Relaxed structures: I-43d Y2C3(100) on Fm-3m TiN(100)

1 cell of Y2C3(100) on 8 of TiN(100), with [001] along [001]; the film is strained by +3.0% and +3.0% in the plane and −1.1% along its normal. The learned potential PET-MAD placed the film on the substrate, for up to three pairs of terminations. DFT then relaxed up to 6 Å on each side of the interface, with the rest of the substrate held and the rest of the film rigid, and the same atoms of each slab alone.

The interface (36 C, 48 N, 48 Ti and 24 Y atoms), relaxed in r2SCAN+rVV10:
156
Lattice="5.9858 5.9858 0 -5.9858 5.9858 0 0 0 38.4" pbc="T T F"
N -2.991 2.993 7.017
N 0.001 2.993 7.017
N -5.984 5.985 7.017
N -2.992 5.985 7.017
N 0.001 5.985 7.017
N 2.994 5.985 7.017
N -2.992 8.978 7.017
N 0.001 8.978 7.017
Ti -1.496 4.487 7.2
Ti 1.496 4.487 7.2
Ti -4.489 7.48 7.2
Ti -1.496 7.48 7.2
Ti 1.496 7.48 7.2
Ti 4.489 7.48 7.2
Ti -1.496 10.473 7.2
Ti 1.496 10.473 7.2
Ti -0.002 2.991 9.201
Ti 2.991 2.991 9.201
N -1.497 4.488 9.181
N 1.496 4.488 9.181
Ti -2.995 5.984 9.201
Ti -0.002 5.984 9.201
Ti 2.991 5.984 9.201
Ti 5.984 5.984 9.201
N -4.49 7.481 9.181
N -1.497 7.481 9.181
N 1.496 7.481 9.181
N 4.489 7.481 9.181
Ti -0.002 8.977 9.201
Ti 2.991 8.977 9.201
N -1.497 10.473 9.181
N 1.496 10.473 9.181
Ti 1.494 1.496 11.281
N -0.001 2.992 11.31
N 2.992 2.992 11.31
Ti -1.499 4.489 11.281
Ti 1.494 4.489 11.281
Ti 4.487 4.489 11.281
N -2.993 5.984 11.31
N -0.001 5.984 11.31
N 2.992 5.984 11.31
N 5.985 5.984 11.31
Ti -1.499 7.482 11.281
Ti 1.494 7.482 11.281
Ti 4.487 7.482 11.281
N -0.001 8.977 11.31
N 2.992 8.977 11.31
Ti 1.494 10.475 11.281
Ti 0.004 0.024 13.442
N -1.493 1.494 13.376
Ti -2.976 2.995 13.44
Ti -0.004 2.989 13.442
Ti 2.969 2.991 13.441
N -1.5 4.492 13.377
N 1.488 4.491 13.38
Ti -2.998 5.982 13.442
Ti -0.005 5.958 13.444
Ti 2.995 5.986 13.437
N -4.49 7.479 13.379
N -1.491 7.485 13.405
N 1.481 7.486 13.394
Ti -0.001 8.984 13.405
N -1.489 10.469 13.394
N 1.486 10.471 13.4
N 0.008 0.008 15.529
N -0.002 2.992 15.534
Ti -1.536 4.489 15.48
Ti 1.538 4.506 15.486
N -2.997 5.984 15.543
N -0.015 5.976 15.532
N 2.99 5.987 15.518
Ti -4.453 7.485 15.482
Ti -1.482 7.544 15.529
Ti 1.459 7.524 15.536
Ti 4.444 7.469 15.476
Ti -1.474 10.429 15.536
Ti 1.477 10.411 15.519
N 2.987 2.996 15.577
N -0.005 8.977 15.571
N 2.992 8.974 15.576
Ti 0.064 0.087 17.496
Ti -0.008 2.99 17.509
Ti -0.079 5.896 17.505
Ti -3 5.978 17.535
Ti 2.998 5.999 17.461
Ti -2.911 2.995 17.621
Ti 2.897 2.983 17.627
N -1.507 4.475 17.643
N -1.466 1.484 17.681
N 1.496 1.506 17.653
N -4.461 4.528 17.721
N 1.465 4.505 17.701
N 4.489 4.531 17.668
N -1.539 7.433 17.734
N 1.493 7.437 17.662
Ti 0.003 8.984 17.887
C 0.008 8.982 19.833
Y 4.455 4.867 19.949
Y 1.467 7.023 19.953
Y -4.052 4.475 20.726
Y -1.902 7.45 20.666
C -0.265 5.573 20.833
C 0.141 0.296 21.008
C -1.276 4.749 21.045
C 0.978 1.304 21.121
C 0.009 8.91 21.192
Y 1.398 3.779 21.626
Y -1.544 2.128 21.706
C 2.888 5.967 21.759
Y 1.021 7.54 22.978
Y -0.967 10.451 22.986
C -3.252 3.339 23.128
C 3.181 6.152 23.054
C -1.965 7.602 23.229
C -4.106 4.356 23.252
C -2.738 8.684 23.258
C 0.046 3.073 23.642
Y -1.509 5.134 23.591
Y -4.516 6.864 23.668
Y 2.028 4.445 24.936
Y 4.018 7.514 24.949
C 0.076 2.932 24.994
C 5.684 5.74 25.232
C 0.314 6.244 25.253
C 1.083 7.335 25.349
C -1.09 10.642 25.346
C -3.009 6.016 25.697
Y -1.447 8.163 25.701
Y 1.443 9.821 25.714
Y 0.981 1.523 26.952
Y -0.792 4.462 26.965
C -2.824 6.103 27.006
C 4.021 7.55 27.349
C 1.738 4.154 27.367
C -2.657 2.741 27.478
C 2.755 3.261 27.551
Y 4.499 5.158 27.735
Y 1.45 6.936 27.709
C 0.067 9.067 27.745
Y -3.813 4.354 28.919
Y -1.966 7.614 28.875
C 0.231 8.818 29.072
C -5.617 6.199 29.213
C -0.393 5.619 29.382
C 0.919 1.364 29.52
C -0.855 4.429 29.585
C 2.618 6.18 29.627
Y -1.532 2.044 29.708
Y 1.628 3.748 29.774
C 3.504 5.621 30.387
Y 0.855 7.47 30.869
Y -0.56 10.43 31.023
C -2.542 8.674 31.108
C 2.774 9.128 31.143
C -1.433 8.174 31.459
C 1.753 9.77 31.518

The strained slab of I-43d Y2C3(100) alone (36 C and 24 Y atoms), relaxed in r2SCAN+rVV10:
60
Lattice="5.9858 5.9858 0 -5.9858 5.9858 0 0 0 25.6" pbc="T T F"
Y 4.441 5.628 6.946
Y 1.254 6.687 6.92
C 0.243 8.686 7.352
C -0.485 9.708 7.719
Y -4.089 4.7 8.14
Y -2.154 7.705 8.124
C 0.163 0.818 8.249
C -1.659 5.191 8.241
C -4.558 7.204 8.221
C -0.437 5.745 8.357
C 2.924 6.097 8.698
Y -1.816 2.284 8.987
Y 1.384 4.061 8.966
C 2.808 6.257 10.083
Y 0.689 7.67 10.058
Y -1.144 10.732 10.068
C -3.503 3.56 10.346
C -1.722 8.152 10.407
C -2.893 8.854 10.404
C 1.31 10.234 10.411
C -0.166 3.212 10.745
Y -1.633 5.203 10.833
Y -4.715 7.147 10.858
C -0.185 3.148 12.127
Y 1.845 4.653 12.088
Y 3.744 7.69 12.091
C 5.459 5.934 12.368
C 0.089 6.438 12.389
C 4.671 4.851 12.482
C 0.858 7.53 12.484
C -3.234 6.211 12.832
Y -1.672 8.357 12.837
Y 1.218 10.016 12.85
Y 0.756 1.717 14.088
Y -1.017 4.656 14.101
C -3.049 6.298 14.142
C 1.513 4.349 14.503
C 3.796 7.745 14.484
C -2.882 2.936 14.614
C 2.53 3.456 14.687
Y 1.225 7.13 14.845
Y 4.274 5.353 14.871
C -0.158 9.261 14.881
Y -2.191 7.808 16.011
Y -4.038 4.548 16.055
C 0.006 9.012 16.208
C 0.144 0.407 16.349
C -0.618 5.814 16.518
C 0.694 1.559 16.655
C -1.08 4.623 16.721
Y -1.757 2.239 16.844
C 2.393 6.374 16.763
Y 1.403 3.942 16.91
C 3.279 5.815 17.523
Y 0.63 7.664 18.005
C -2.767 8.869 18.244
Y -0.785 10.625 18.159
C 2.549 9.322 18.279
C -1.658 8.369 18.595
C 1.528 9.964 18.654

The interface (36 C, 48 N, 48 Ti and 24 Y atoms), relaxed in r2SCAN+rVV10:
156
Lattice="5.9858 5.9858 0 -5.9858 5.9858 0 0 0 38.4" pbc="T T F"
N -2.991 2.993 6.846
N 0.001 2.993 6.846
N -5.984 5.985 6.846
N -2.992 5.985 6.846
N 0.001 5.985 6.846
N 2.994 5.985 6.846
N -2.992 8.978 6.846
N 0.001 8.978 6.846
Ti -1.496 4.487 7.029
Ti 1.496 4.487 7.029
Ti -4.489 7.48 7.029
Ti -1.496 7.48 7.029
Ti 1.496 7.48 7.029
Ti 4.489 7.48 7.029
Ti -1.496 10.473 7.029
Ti 1.496 10.473 7.029
Ti -0.002 2.991 9.03
Ti 2.991 2.991 9.03
N -1.497 4.488 9.009
N 1.496 4.488 9.009
Ti -2.995 5.984 9.03
Ti -0.002 5.984 9.03
Ti 2.991 5.984 9.03
Ti 5.984 5.984 9.03
N -4.49 7.481 9.009
N -1.497 7.481 9.009
N 1.496 7.481 9.009
N 4.489 7.481 9.009
Ti -0.002 8.977 9.03
Ti 2.991 8.977 9.03
N -1.497 10.473 9.009
N 1.496 10.473 9.009
Ti 1.494 1.496 11.11
N -0.001 2.992 11.139
N 2.992 2.992 11.139
Ti -1.499 4.489 11.11
Ti 1.494 4.489 11.11
Ti 4.487 4.489 11.11
N -2.993 5.984 11.139
N -0.001 5.984 11.139
N 2.992 5.984 11.139
N 5.985 5.984 11.139
Ti -1.499 7.482 11.11
Ti 1.494 7.482 11.11
Ti 4.487 7.482 11.11
N -0.001 8.977 11.139
N 2.992 8.977 11.139
Ti 1.494 10.475 11.11
N 1.492 1.501 13.222
N -1.491 4.487 13.231
N 1.483 4.488 13.228
Ti 0.002 5.99 13.246
N -1.487 7.482 13.236
N 1.485 7.48 13.228
N 4.486 7.482 13.208
N -1.494 10.47 13.201
N 1.49 10.469 13.21
Ti 0.004 0.009 13.259
Ti -0.015 2.98 13.267
Ti 2.985 2.99 13.266
Ti -3.01 5.97 13.281
Ti 2.99 5.996 13.254
Ti 0.024 8.989 13.271
Ti 2.986 8.971 13.272
N 0.006 0.011 15.345
N -0.019 2.982 15.337
Ti -4.442 4.514 15.307
Ti 4.425 4.491 15.301
Ti 1.479 7.398 15.347
Ti 4.426 7.445 15.304
Ti -4.415 7.495 15.337
N 2.994 2.996 15.35
Ti 1.494 4.527 15.375
Ti -1.502 4.568 15.351
N -2.996 5.995 15.422
N -0.01 5.981 15.4
N 2.981 5.979 15.396
Ti -1.51 7.438 15.38
N 0.014 8.977 15.357
N 2.984 8.972 15.376
Ti -0.095 2.912 17.27
Ti 5.98 5.99 17.318
Ti 0.075 9.04 17.306
N -1.408 10.502 17.317
Ti -2.931 9.039 17.375
Ti 2.979 8.957 17.362
N 1.462 1.536 17.544
N -1.53 4.432 17.514
N 1.462 4.43 17.49
N -4.496 4.498 17.489
Ti -3.066 5.959 17.483
N -1.495 7.537 17.546
N 4.481 7.464 17.481
Ti 3.026 5.99 17.562
N 1.505 7.49 17.574
Ti -0.015 5.962 17.712
C 3.645 4.099 19.481
C 3.235 5.338 19.732
C -0.075 5.85 19.73
Y 1.26 3.833 19.831
Y -1.537 7.82 19.916
Y 2.083 7.178 20.86
Y -2.19 4.343 20.967
C -0.059 5.74 21.062
C -1.52 1.9 21.189
C 1.367 9.721 21.167
C -0.35 2.475 21.328
C 0.231 9.088 21.333
C -3.051 8.567 21.709
Y 4.278 4.725 21.832
Y -4.592 6.608 21.819
Y 0.715 4.235 22.998
Y -0.961 7.228 23.01
C -3.144 8.734 23.029
C -2.842 5.439 23.303
C 2.631 6.037 23.302
C 1.58 6.862 23.334
C -1.786 4.596 23.355
C -0.039 11.774 23.672
Y -1.587 1.788 23.756
Y 1.37 9.662 23.791
Y 3.801 4.326 24.991
Y -4.045 7.143 24.981
C -0.114 11.697 25.043
C 0.185 2.993 25.318
C -0.431 8.475 25.297
C 0.954 4.084 25.414
C -1.219 7.391 25.412
Y -1.576 4.912 25.766
Y 1.314 6.571 25.78
C 2.847 8.751 25.762
Y -0.99 1.265 27.019
Y 0.801 10.292 27.02
C 3.011 8.889 27.082
C 3.979 4.358 27.404
C 3.208 5.496 27.436
C -4.425 6.984 27.412
Y 1.449 3.66 27.644
C -3.408 6.083 27.589
Y -1.563 7.867 27.898
C -0.008 5.505 28.311
Y -2.33 4.378 28.924
Y 1.984 7.109 28.96
C -0.508 6.126 29.444
C 0.422 9.117 29.379
C -1.146 1.247 29.63
C 0.897 10.335 29.642
C 2.47 2.998 29.698
Y 4.325 4.833 29.74
C -0.723 2.466 29.788
Y -4.654 6.723 29.754
C -2.652 8.426 30.497
Y 0.661 4.346 30.612
C 2.586 5.89 31.123
Y -0.567 7.576 31.145
C 1.598 6.539 31.572

The strained slab of I-43d Y2C3(100) alone (36 C and 24 Y atoms), relaxed in r2SCAN+rVV10:
60
Lattice="5.9858 5.9858 0 -5.9858 5.9858 0 0 0 25.6" pbc="T T F"
C 3.59 4.623 6.58
C 3.02 5.683 6.974
Y -1.545 8.383 7.212
Y 1.353 3.722 7.34
C -0.564 6.348 7.762
C 0.139 5.447 8.394
Y 1.918 7.346 8.444
Y -2.205 4.396 8.529
C -1.666 1.959 8.627
C -0.419 2.359 8.649
C 1.363 9.892 8.594
C 0.155 9.338 8.665
C 2.77 3.039 9.08
Y 4.267 5.03 9.215
Y -4.472 6.792 9.304
Y 0.867 4.289 10.446
Y -0.94 7.333 10.421
C -3.087 8.742 10.426
C -1.626 4.773 10.798
C -2.777 5.496 10.761
C 2.631 6.185 10.77
C 1.467 6.896 10.775
C -0.034 11.896 11.098
Y -1.55 1.905 11.223
Y 1.353 9.824 11.222
Y 3.858 4.446 12.427
Y -3.987 7.263 12.416
C -0.057 11.816 12.479
C -0.374 8.595 12.733
C 0.242 3.113 12.754
C 1.011 4.204 12.85
C -1.162 7.511 12.847
Y -1.519 5.032 13.202
Y 1.371 6.691 13.215
C 2.905 8.871 13.198
Y -0.933 1.385 14.455
C -2.917 3.024 14.518
Y 0.858 10.412 14.456
C 4.037 4.478 14.84
C -4.367 7.104 14.848
C 3.265 5.616 14.872
C -3.35 6.203 15.024
Y 1.506 3.78 15.079
Y -1.506 7.987 15.334
C 0.05 5.625 15.746
Y -2.272 4.498 16.36
Y 2.041 7.229 16.396
C 0.479 9.236 16.815
C -0.451 6.246 16.88
C -1.089 1.367 17.066
C 2.527 3.118 17.134
C 0.954 10.455 17.078
C -0.666 2.586 17.224
Y 4.383 4.953 17.176
Y -4.597 6.843 17.19
C -2.595 8.546 17.932
Y 0.718 4.466 18.048
C 2.643 6.01 18.558
Y -0.509 7.696 18.581
C 1.655 6.659 19.007

The interface (36 C, 48 N, 48 Ti and 24 Y atoms), relaxed in r2SCAN+rVV10:
156
Lattice="5.9858 5.9858 0 -5.9858 5.9858 0 0 0 38.4" pbc="T T F"
N -2.991 2.993 7.064
N 0.001 2.993 7.064
N -5.984 5.985 7.064
N -2.992 5.985 7.064
N 0.001 5.985 7.064
N 2.994 5.985 7.064
N -2.992 8.978 7.064
N 0.001 8.978 7.064
Ti -1.496 4.487 7.246
Ti 1.496 4.487 7.246
Ti -4.489 7.48 7.246
Ti -1.496 7.48 7.246
Ti 1.496 7.48 7.246
Ti 4.489 7.48 7.246
Ti -1.496 10.473 7.246
Ti 1.496 10.473 7.246
Ti -0.002 2.991 9.247
Ti 2.991 2.991 9.247
N -1.497 4.488 9.227
N 1.496 4.488 9.227
Ti -2.995 5.984 9.247
Ti -0.002 5.984 9.247
Ti 2.991 5.984 9.247
Ti 5.984 5.984 9.247
N -4.49 7.481 9.227
N -1.497 7.481 9.227
N 1.496 7.481 9.227
N 4.489 7.481 9.227
Ti -0.002 8.977 9.247
Ti 2.991 8.977 9.247
N -1.497 10.473 9.227
N 1.496 10.473 9.227
Ti 1.494 1.496 11.327
Ti -1.499 4.489 11.327
Ti 1.494 4.489 11.327
Ti 4.487 4.489 11.327
Ti -1.499 7.482 11.327
Ti 1.494 7.482 11.327
Ti 4.487 7.482 11.327
Ti 1.494 10.475 11.327
N -0.001 2.992 11.357
N 2.992 2.992 11.357
N -2.993 5.984 11.357
N -0.001 5.984 11.357
N 2.992 5.984 11.357
N 5.985 5.984 11.357
N -0.001 8.977 11.357
N 2.992 8.977 11.357
N -1.496 4.495 13.432
N 1.489 4.493 13.42
N -4.493 7.476 13.43
N 4.493 7.475 13.422
Ti -2.997 3.001 13.484
Ti -0.002 2.992 13.473
Ti -5.975 5.984 13.486
Ti -2.994 5.985 13.491
Ti -0.016 5.986 13.488
Ti 2.991 5.983 13.484
N -1.491 7.481 13.452
N 1.484 7.479 13.458
Ti -2.992 8.968 13.481
Ti -0.002 8.979 13.469
N -1.488 10.475 13.452
N 1.486 10.475 13.451
N -0.004 2.99 15.547
Ti -1.561 4.454 15.534
Ti 1.562 4.484 15.516
Ti -4.429 7.515 15.531
Ti 4.415 7.485 15.517
N -5.973 5.986 15.568
N -2.995 5.986 15.603
N -0.017 5.985 15.573
N 2.989 5.984 15.586
Ti 1.5 7.532 15.609
Ti -1.492 7.559 15.575
N -2.986 8.982 15.621
N 0 8.978 15.636
N 2.983 8.972 15.625
Ti -1.504 10.423 15.594
Ti 1.492 10.395 15.574
Ti 0.056 0.068 17.508
Ti 0.001 2.988 17.517
N 1.424 4.476 17.546
Ti -0.066 5.913 17.516
N -1.439 1.495 17.554
Ti -2.998 5.99 17.586
Ti 2.987 5.96 17.601
N 1.485 1.504 17.703
N -1.49 4.479 17.701
Ti -2.932 2.99 17.768
Ti 2.937 2.993 17.779
N -4.469 4.517 17.765
N 4.508 4.553 17.773
N 1.481 7.415 17.794
N -1.521 7.458 17.783
Ti -0.005 8.987 17.983
C 2.175 4.646 19.828
C 3.911 7.426 19.907
C 2.672 3.451 20.039
C 0.027 9.012 20.038
C -2.612 2.617 20.085
Y 4.584 5.089 20.245
Y 1.481 6.986 20.175
Y -3.755 4.434 21.317
Y -2.109 7.645 21.256
C 0.115 8.978 21.365
C -1.365 5.195 21.6
C -4.462 6.891 21.598
C -0.213 5.769 21.824
C -5.596 6.306 21.858
Y -1.458 2.057 22.248
Y 1.607 4.01 22.203
C 3.256 5.836 22.213
Y 0.881 7.555 23.4
Y -0.752 10.542 23.404
C 3.07 6.143 23.485
C -3.164 3.355 23.724
C -1.643 7.927 23.698
C -2.686 8.775 23.705
C 1.754 10.155 23.74
C 0.067 3.058 24.089
Y -1.41 5.096 24.17
Y -4.419 6.99 24.199
Y 2.122 4.47 25.4
Y 3.982 7.639 25.41
C 0.067 3.038 25.462
C 5.736 5.802 25.716
C 0.366 6.306 25.737
C 1.135 7.397 25.833
C -1.038 10.704 25.831
Y -1.437 8.187 26.135
C -2.975 6.114 26.164
Y 1.523 9.94 26.194
Y 1.019 1.539 27.431
Y -0.789 4.538 27.426
C -2.938 6.004 27.507
C 1.829 4.382 27.824
C 4.144 7.547 27.84
C -2.548 2.75 27.938
C 2.72 3.324 27.928
Y 4.44 5.128 28.106
Y 1.61 7.037 28.194
C 0.083 9.284 28.589
Y -3.562 4.428 29.326
Y -1.973 7.702 29.277
C 0.445 8.6 29.732
C 1.201 1.529 30.074
Y -1.384 1.854 30.148
Y 1.522 3.913 30.11
C -0.802 5.536 30.121
C -1.016 4.239 30.152
C -5.224 6.28 30.164
C 2.596 6.182 30.404
C 3.644 5.422 30.682
Y -0.377 10.408 31.15
Y 0.686 7.125 31.375

The strained slab of I-43d Y2C3(100) alone (36 C and 24 Y atoms), relaxed in r2SCAN+rVV10:
60
Lattice="5.9858 5.9858 0 -5.9858 5.9858 0 0 0 25.6" pbc="T T F"
C 3.765 7.761 6.934
C 2.126 4.593 7.01
C -2.824 2.827 7.305
C 2.68 3.484 7.309
Y 4.426 5.447 7.409
Y 1.479 6.879 7.566
C -0.378 9.56 8.065
Y -3.925 4.524 8.723
Y -2.143 7.733 8.651
C 0.278 8.665 8.729
C -1.531 5.218 8.899
C -4.54 6.999 8.922
C 0.254 0.497 9.042
C -0.325 5.662 9.088
C 2.892 6.227 9.43
Y -1.589 2.217 9.511
Y 1.591 4.039 9.534
Y 0.927 7.488 10.716
Y -0.818 10.593 10.674
C 3.029 6.039 10.766
C -2.695 8.782 10.914
C -3.246 3.422 11.034
C -1.574 8.03 11.026
C 1.579 10.113 11.061
C 0.01 3.095 11.381
Y -1.441 5.113 11.506
Y -4.514 7.082 11.522
Y 2.088 4.497 12.703
Y 3.948 7.666 12.713
C 0.033 3.064 12.765
C 5.702 5.828 13.02
C 0.332 6.332 13.041
C 1.101 7.424 13.136
C -1.072 10.731 13.134
Y -1.471 8.213 13.438
C -3.009 6.141 13.468
Y 1.489 9.966 13.497
Y 0.985 1.566 14.734
Y -0.823 4.565 14.73
C -2.972 6.03 14.81
C 1.795 4.409 15.127
C 4.11 7.574 15.144
C -2.582 2.777 15.242
C 2.686 3.351 15.231
Y 4.406 5.155 15.409
Y 1.576 7.064 15.497
C 0.049 9.31 15.893
Y -3.596 4.455 16.629
Y -2.007 7.729 16.58
C 0.411 8.627 17.036
C 1.167 1.556 17.377
Y 1.488 3.939 17.413
C -0.836 5.563 17.424
Y -1.418 1.881 17.451
C -1.05 4.266 17.455
C -5.258 6.306 17.468
C 2.562 6.209 17.707
C 3.61 5.449 17.985
Y -0.411 10.435 18.453
Y 0.652 7.151 18.678
